Relaxed surfaces of NiCo (P4/nmm)

Miller indices refer to the conventional cell with roughly a = 2.5 Å, c = 7.0 Å. A slab's termination, or an adsorbate's site, needn't be the most stable one. Unless it was free, the lattice is the bulk crystal's, which may come from another functional.

A (102) slab (10 Co and 10 Ni atoms, net moment 25.8 μB), relaxed in r2SCAN:
20
Lattice="2.4705 0 0 0 8.535 0 0 0 22.0889" pbc="T T F"
Ni 0.618 5.985 7.039
Co 1.853 8.098 7.041
Co 0.618 1.734 7.095
Ni 1.853 3.858 7.059
Co 0.618 0.316 9
Ni 1.853 2.448 9.039
Co 1.853 6.73 8.997
Ni 0.618 4.594 9.056
Ni 1.853 1.024 11.027
Co 0.618 7.43 11.029
Ni 0.618 3.175 11.062
Co 1.853 5.303 11.06
Ni 0.618 1.751 13.049
Ni 1.853 8.14 13.033
Co 1.853 3.882 13.089
Co 0.618 6.003 13.092
Ni 0.618 0.34 15.03
Co 1.853 2.465 14.994
Co 0.618 4.635 15.048
Ni 1.853 6.749 15.05

A (102) slab with H2O added as an adsorbate (30 Co, 2 H, 30 Ni and 1 O atoms, net moment 77.1 μB), relaxed in r2SCAN with the first 36 atoms held:
63
Lattice="7.4115 0 0 0 8.535 0 0 0 22.0889" pbc="T T F"
Co 0.618 1.734 5.845
Co 3.088 1.734 5.845
Co 5.559 1.734 5.845
Ni 1.853 3.858 5.809
Ni 4.323 3.858 5.809
Ni 6.794 3.858 5.809
Ni 0.618 5.985 5.789
Ni 3.088 5.985 5.789
Ni 5.559 5.985 5.789
Co 1.853 8.098 5.791
Co 4.323 8.098 5.791
Co 6.794 8.098 5.791
Co 1.853 6.73 7.747
Co 4.323 6.73 7.747
Co 6.794 6.73 7.747
Co 0.618 0.316 7.75
Co 3.088 0.316 7.75
Co 5.559 0.316 7.75
Ni 1.853 2.448 7.789
Ni 4.323 2.448 7.789
Ni 6.794 2.448 7.789
Ni 0.618 4.594 7.806
Ni 3.088 4.594 7.806
Ni 5.559 4.594 7.806
Ni 1.853 1.024 9.777
Ni 4.323 1.024 9.777
Ni 6.794 1.024 9.777
Ni 0.618 3.175 9.812
Ni 3.088 3.175 9.812
Ni 5.559 3.175 9.812
Co 1.853 5.303 9.81
Co 4.323 5.303 9.81
Co 6.794 5.303 9.81
Co 0.618 7.43 9.779
Co 3.088 7.43 9.779
Co 5.559 7.43 9.779
Ni 0.618 1.735 11.825
Ni 3.086 1.746 11.795
Ni 5.561 1.746 11.795
Co 1.85 3.874 11.832
Co 4.323 3.876 11.834
Co 6.796 3.874 11.832
Co 0.618 6.009 11.831
Co 3.088 5.998 11.835
Co 5.558 5.998 11.835
Ni 1.842 8.146 11.804
Ni 4.323 8.132 11.771
Ni 6.804 8.146 11.804
Co 1.87 2.486 13.74
Co 4.323 2.469 13.746
Co 6.777 2.486 13.74
Ni 3.108 0.341 13.762
Ni 5.538 0.341 13.762
Co 0.618 4.643 13.791
Co 3.09 4.636 13.805
Co 5.557 4.636 13.805
Ni 1.863 6.735 13.783
Ni 4.323 6.747 13.798
Ni 6.784 6.735 13.783
Ni 0.618 0.352 13.925
O 0.618 0.26 16.04
H 1.388 8.246 16.248
H 7.259 8.246 16.248

A (102) slab with H2O added as an adsorbate (30 Co, 2 H, 30 Ni and 1 O atoms, net moment 77.1 μB), relaxed in r2SCAN with the first 36 atoms held:
63
Lattice="7.4115 0 0 0 8.535 0 0 0 22.0889" pbc="T T F"
Co 0.618 1.734 5.845
Co 3.088 1.734 5.845
Co 5.559 1.734 5.845
Ni 1.853 3.858 5.809
Ni 4.323 3.858 5.809
Ni 6.794 3.858 5.809
Ni 0.618 5.985 5.789
Ni 3.088 5.985 5.789
Ni 5.559 5.985 5.789
Co 1.853 8.098 5.791
Co 4.323 8.098 5.791
Co 6.794 8.098 5.791
Co 1.853 6.73 7.747
Co 4.323 6.73 7.747
Co 6.794 6.73 7.747
Co 0.618 0.316 7.75
Co 3.088 0.316 7.75
Co 5.559 0.316 7.75
Ni 1.853 2.448 7.789
Ni 4.323 2.448 7.789
Ni 6.794 2.448 7.789
Ni 0.618 4.594 7.806
Ni 3.088 4.594 7.806
Ni 5.559 4.594 7.806
Ni 1.853 1.024 9.777
Ni 4.323 1.024 9.777
Ni 6.794 1.024 9.777
Ni 0.618 3.175 9.812
Ni 3.088 3.175 9.812
Ni 5.559 3.175 9.812
Co 1.853 5.303 9.81
Co 4.323 5.303 9.81
Co 6.794 5.303 9.81
Co 0.618 7.43 9.779
Co 3.088 7.43 9.779
Co 5.559 7.43 9.779
Ni 0.617 1.748 11.796
Ni 3.088 1.75 11.796
Ni 5.556 1.749 11.794
Co 4.325 3.877 11.824
Co 3.089 6.006 11.832
Co 5.557 6.006 11.825
Ni 1.85 8.139 11.779
Ni 4.322 8.141 11.782
Ni 6.797 8.139 11.778
Co 1.846 3.883 11.858
Co 6.806 3.884 11.852
Co 0.618 5.983 11.874
Co 1.85 2.45 13.741
Co 4.323 2.474 13.743
Co 6.784 2.453 13.735
Ni 0.614 0.335 13.78
Ni 3.09 0.342 13.78
Ni 5.556 0.342 13.779
Co 3.1 4.64 13.781
Co 5.545 4.637 13.773
Ni 1.866 6.768 13.783
Ni 4.326 6.75 13.797
Ni 6.779 6.764 13.783
Co 0.62 4.622 13.929
O 0.597 4.761 16.124
H 0.509 5.711 16.286
H 7.158 4.379 16.376

A (102) slab with NH3 added as an adsorbate (30 Co, 3 H, 1 N and 30 Ni atoms, net moment 77 μB), relaxed in r2SCAN with the first 36 atoms held:
64
Lattice="7.4115 0 0 0 8.535 0 0 0 22.0889" pbc="T T F"
Co 0.618 1.734 5.845
Co 3.088 1.734 5.845
Co 5.559 1.734 5.845
Ni 1.853 3.858 5.809
Ni 4.323 3.858 5.809
Ni 6.794 3.858 5.809
Ni 0.618 5.985 5.789
Ni 3.088 5.985 5.789
Ni 5.559 5.985 5.789
Co 1.853 8.098 5.791
Co 4.323 8.098 5.791
Co 6.794 8.098 5.791
Co 1.853 6.73 7.747
Co 4.323 6.73 7.747
Co 6.794 6.73 7.747
Co 0.618 0.316 7.75
Co 3.088 0.316 7.75
Co 5.559 0.316 7.75
Ni 1.853 2.448 7.789
Ni 4.323 2.448 7.789
Ni 6.794 2.448 7.789
Ni 0.618 4.594 7.806
Ni 3.088 4.594 7.806
Ni 5.559 4.594 7.806
Ni 1.853 1.024 9.777
Ni 4.323 1.024 9.777
Ni 6.794 1.024 9.777
Ni 0.618 3.175 9.812
Ni 3.088 3.175 9.812
Ni 5.559 3.175 9.812
Co 1.853 5.303 9.81
Co 4.323 5.303 9.81
Co 6.794 5.303 9.81
Co 0.618 7.43 9.779
Co 3.088 7.43 9.779
Co 5.559 7.43 9.779
Ni 0.618 1.731 11.826
Ni 3.085 1.746 11.794
Ni 5.562 1.746 11.794
Co 1.849 3.877 11.828
Co 4.323 3.878 11.835
Co 6.798 3.877 11.828
Co 0.618 6.01 11.832
Co 3.088 5.998 11.834
Co 5.559 5.998 11.834
Ni 1.839 8.148 11.808
Ni 4.323 8.132 11.771
Ni 6.808 8.148 11.808
Co 1.87 2.491 13.738
Co 6.777 2.491 13.738
Ni 3.109 0.342 13.76
Ni 5.537 0.342 13.76
Co 4.323 2.468 13.75
Co 0.618 4.633 13.795
Co 3.089 4.629 13.808
Co 5.558 4.629 13.808
Ni 1.863 6.73 13.782
Ni 4.323 6.742 13.793
Ni 6.784 6.73 13.783
Ni 0.618 0.348 13.973
N 0.618 0.294 15.995
H 0.647 7.871 16.33
H 7.192 0.734 16.362
H 1.426 0.785 16.363

A (102) slab with NH3 added as an adsorbate (30 Co, 3 H, 1 N and 30 Ni atoms, net moment 77.1 μB), relaxed in r2SCAN with the first 36 atoms held:
64
Lattice="7.4115 0 0 0 8.535 0 0 0 22.0889" pbc="T T F"
Co 0.618 1.734 5.845
Co 3.088 1.734 5.845
Co 5.559 1.734 5.845
Ni 1.853 3.858 5.809
Ni 4.323 3.858 5.809
Ni 6.794 3.858 5.809
Ni 0.618 5.985 5.789
Ni 3.088 5.985 5.789
Ni 5.559 5.985 5.789
Co 1.853 8.098 5.791
Co 4.323 8.098 5.791
Co 6.794 8.098 5.791
Co 1.853 6.73 7.747
Co 4.323 6.73 7.747
Co 6.794 6.73 7.747
Co 0.618 0.316 7.75
Co 3.088 0.316 7.75
Co 5.559 0.316 7.75
Ni 1.853 2.448 7.789
Ni 4.323 2.448 7.789
Ni 6.794 2.448 7.789
Ni 0.618 4.594 7.806
Ni 3.088 4.594 7.806
Ni 5.559 4.594 7.806
Ni 1.853 1.024 9.777
Ni 4.323 1.024 9.777
Ni 6.794 1.024 9.777
Ni 0.618 3.175 9.812
Ni 3.088 3.175 9.812
Ni 5.559 3.175 9.812
Co 1.853 5.303 9.81
Co 4.323 5.303 9.81
Co 6.794 5.303 9.81
Co 0.618 7.43 9.779
Co 3.088 7.43 9.779
Co 5.559 7.43 9.779
Ni 0.617 1.749 11.794
Ni 3.089 1.751 11.795
Ni 5.557 1.751 11.795
Co 4.323 3.879 11.818
Co 3.089 6.009 11.825
Co 5.558 6.009 11.825
Ni 1.849 8.139 11.78
Ni 4.323 8.143 11.783
Ni 6.797 8.139 11.78
Co 1.841 3.887 11.855
Co 6.806 3.887 11.855
Co 0.618 5.981 11.881
Co 1.856 2.454 13.734
Co 4.323 2.479 13.744
Co 6.79 2.454 13.734
Ni 0.617 0.34 13.78
Ni 3.091 0.346 13.781
Ni 5.555 0.345 13.781
Co 3.101 4.637 13.769
Co 5.545 4.637 13.769
Ni 4.323 6.749 13.796
Ni 1.869 6.768 13.782
Ni 6.777 6.767 13.782
Co 0.617 4.618 13.981
N 0.613 4.72 16.087
H 0.636 5.686 16.399
H 1.421 4.242 16.471
H 7.189 4.285 16.463
